Relaxed structures: Im-3m Ta(100) on I-42d AgAlTe2(101)

4 cells of Ta(100) on 1 of AgAlTe2(101), with [010] along [010]; the film is strained by +3.2% and −3.8% in the plane and +0.7% along its normal. The learned potential PET-MAD placed the film on the substrate, for up to three pairs of terminations. DFT then relaxed up to 6 Å on each side of the interface, with the rest of the substrate held and the rest of the film rigid, and the same atoms of each slab alone.

The interface (8 Ag, 8 Al, 28 Ta and 16 Te atoms), relaxed in r2SCAN+rVV10:
60
Lattice="6.3378 0 0 3.1689 6.7986 0 0 0 46.08" pbc="T T F"
Te 4.115 3.923 6.968
Ag 6.101 2.425 7.786
Ag 5.958 5.281 8.438
Te 1.749 1.103 8.898
Al 3.259 3.264 9.315
Te 8.097 5.293 10.138
Al 6.354 0.611 10.817
Te 4.763 2.606 11.388
Ag 6.338 4.735 12.22
Te 1.456 0.005 12.921
Ag 3.169 2.074 13.622
Te 7.922 4.203 14.436
Al 3.169 6.212 15.023
Te 4.882 1.482 15.724
Al 6.338 3.551 16.425
Te 4.753 5.56 17.012
Ag 3.169 0.89 17.827
Te 1.456 2.959 18.528
Ag 3.169 5.028 19.229
Te 4.753 0.359 20.043
Al 6.338 2.368 20.631
Te 4.882 4.436 21.331
Al 6.338 6.505 22.032
Te 1.584 1.716 22.619
Ag 3.22 3.793 23.458
Te 7.814 5.896 24.082
Ag 6.221 1.286 24.767
Te 4.663 3.288 25.834
Al 6.126 5.417 26.051
Te 1.808 0.778 26.897
Te 8.168 5.142 27.844
Al 4.997 1.838 28.1
Ta 0.332 0.163 29.324
Ta 3.262 0.149 29.362
Ta 3.404 3.577 29.564
Ta 6.532 3.587 29.578
Ta 4.947 1.834 31.037
Ta 1.784 1.86 31.046
Ta 4.947 5.285 31.04
Ta 8.123 5.27 31.044
Ta 0.187 0.159 32.684
Ta 3.378 0.162 32.677
Ta 3.37 3.56 32.696
Ta 6.539 3.563 32.694
Ta 1.788 1.86 34.36
Ta 4.956 1.86 34.36
Ta 4.956 5.26 34.36
Ta 8.125 5.26 34.36
Ta 0.202 0.16 36.038
Ta 3.371 0.16 36.038
Ta 3.371 3.559 36.038
Ta 6.54 3.559 36.038
Ta 1.785 1.859 37.717
Ta 4.954 1.859 37.717
Ta 4.954 5.258 37.717
Ta 8.122 5.258 37.717
Ta 0.198 0.16 39.175
Ta 3.367 0.16 39.175
Ta 3.367 3.56 39.175
Ta 6.536 3.56 39.175

The slab of I-42d AgAlTe2(101) alone (8 Ag, 8 Al and 16 Te atoms), relaxed in r2SCAN+rVV10:
32
Lattice="6.3378 0 0 3.1689 6.7986 0 0 0 34.56" pbc="T T F"
Te 4.115 3.923 6.683
Ag 6.101 2.425 7.501
Ag 5.958 5.281 8.153
Te 1.749 1.103 8.613
Al 3.259 3.264 9.03
Te 8.097 5.293 9.853
Al 6.354 0.611 10.532
Te 4.763 2.606 11.103
Ag 6.338 4.735 11.935
Te 1.456 0.005 12.636
Ag 3.169 2.074 13.336
Te 7.922 4.203 14.151
Al 3.169 6.212 14.738
Te 4.882 1.482 15.439
Al 6.338 3.551 16.14
Te 4.753 5.56 16.727
Ag 3.169 0.89 17.542
Te 1.456 2.959 18.243
Ag 3.169 5.028 18.944
Te 4.753 0.359 19.758
Al 6.338 2.368 20.345
Te 4.882 4.436 21.046
Al 6.338 6.505 21.747
Te 1.584 1.716 22.334
Ag 3.139 3.865 23.181
Te 7.771 5.953 23.857
Ag 6.495 1.062 24.638
Te 4.879 3.273 25.268
Al 6.337 5.399 25.999
Al 2.742 2.822 26.612
Te 1.638 0.524 26.93
Te 7.984 4.722 27.877

The strained slab of Im-3m Ta(100) alone (28 Ta atoms), relaxed in r2SCAN+rVV10:
28
Lattice="6.3378 0 0 3.1689 6.7986 0 0 0 23.04" pbc="T T F"
Ta 0.216 0.144 6.712
Ta 3.385 0.143 6.711
Ta 3.386 3.543 6.711
Ta 6.554 3.543 6.712
Ta 1.802 1.843 8.173
Ta 4.97 1.843 8.174
Ta 4.97 5.242 8.174
Ta 8.139 5.242 8.173
Ta 0.218 0.143 9.832
Ta 3.386 0.143 9.832
Ta 3.387 3.543 9.832
Ta 6.556 3.543 9.832
Ta 1.803 1.843 11.518
Ta 4.972 1.843 11.518
Ta 4.971 5.242 11.518
Ta 8.14 5.242 11.518
Ta 0.217 0.142 13.196
Ta 3.386 0.142 13.196
Ta 3.386 3.542 13.196
Ta 6.555 3.542 13.196
Ta 1.8 1.841 14.875
Ta 4.969 1.841 14.875
Ta 4.969 5.24 14.875
Ta 8.137 5.24 14.875
Ta 0.213 0.143 16.334
Ta 3.382 0.143 16.334
Ta 3.382 3.542 16.334
Ta 6.551 3.542 16.334

The interface (8 Ag, 8 Al, 28 Ta and 16 Te atoms), relaxed in r2SCAN+rVV10:
60
Lattice="6.3378 0 0 3.1689 6.7986 0 0 0 46.08" pbc="T T F"
Te 1.656 1.178 6.946
Te 7.972 5.383 7.904
Al 2.753 3.091 8.198
Al 6.342 0.51 8.822
Te 4.884 2.64 9.552
Ag 6.484 4.862 10.2
Te 4.602 6.777 10.972
Ag 3.149 2.061 11.651
Te 7.922 4.203 12.494
Al 3.169 6.212 13.081
Te 4.882 1.482 13.782
Al 6.338 3.551 14.483
Te 4.753 5.56 15.07
Ag 3.169 0.89 15.884
Te 1.456 2.959 16.585
Ag 3.169 5.028 17.286
Te 4.753 0.359 18.101
Al 6.338 2.368 18.688
Te 4.882 4.436 19.389
Al 6.338 6.505 20.09
Te 1.584 1.716 20.677
Ag 3.169 3.845 21.492
Te 7.794 5.913 22.193
Ag 6.338 1.184 22.893
Te 4.813 3.354 23.634
Al 6.339 5.378 24.317
Te 1.646 0.584 25.049
Al 3.118 2.742 25.513
Te 7.957 4.762 26.37
Ag 4.252 6.018 27.58
Te 4.34 2.323 27.85
Ag 7.395 2.342 27.91
Ta 2.702 4.275 29.472
Ta 5.845 4.327 29.463
Ta 2.712 0.604 29.561
Ta 5.88 0.636 29.611
Ta 4.278 2.481 31.034
Ta 7.457 2.456 31.006
Ta 4.284 5.823 31.131
Ta 7.457 5.836 31.115
Ta 2.703 0.772 32.722
Ta 5.876 0.776 32.717
Ta 2.692 4.13 32.719
Ta 5.875 4.13 32.719
Ta 4.292 2.454 34.402
Ta 7.46 2.454 34.402
Ta 4.292 5.853 34.402
Ta 7.46 5.853 34.402
Ta 2.706 0.753 36.08
Ta 5.875 0.753 36.08
Ta 2.706 4.153 36.08
Ta 5.875 4.153 36.08
Ta 4.289 2.452 37.759
Ta 7.457 2.452 37.759
Ta 4.289 5.852 37.759
Ta 7.458 5.852 37.759
Ta 2.702 0.754 39.218
Ta 5.871 0.754 39.218
Ta 2.702 4.153 39.218
Ta 5.871 4.153 39.218

The slab of I-42d AgAlTe2(101) alone (8 Ag, 8 Al and 16 Te atoms), relaxed in r2SCAN+rVV10:
32
Lattice="6.3378 0 0 3.1689 6.7986 0 0 0 34.56" pbc="T T F"
Te 1.656 1.178 6.683
Te 7.972 5.383 7.641
Al 2.753 3.091 7.935
Al 6.342 0.51 8.559
Te 4.884 2.64 9.289
Ag 6.484 4.862 9.937
Te 4.602 6.777 10.709
Ag 3.149 2.061 11.388
Te 7.922 4.203 12.231
Al 3.169 6.212 12.818
Te 4.882 1.482 13.519
Al 6.338 3.551 14.22
Te 4.753 5.56 14.807
Ag 3.169 0.89 15.621
Te 1.456 2.959 16.322
Ag 3.169 5.028 17.023
Te 4.753 0.359 17.838
Al 6.338 2.368 18.425
Te 4.882 4.436 19.126
Al 6.338 6.505 19.827
Te 1.584 1.716 20.414
Ag 3.169 3.845 21.229
Te 7.794 5.913 21.929
Ag 6.338 1.184 22.63
Te 4.755 3.307 23.459
Al 6.346 5.307 24.033
Te 1.748 0.624 24.715
Al 3.251 2.648 25.538
Te 8.067 4.796 25.961
Ag 5.96 0.614 26.424
Ag 6.132 3.459 27.134
Te 4.109 1.982 27.881
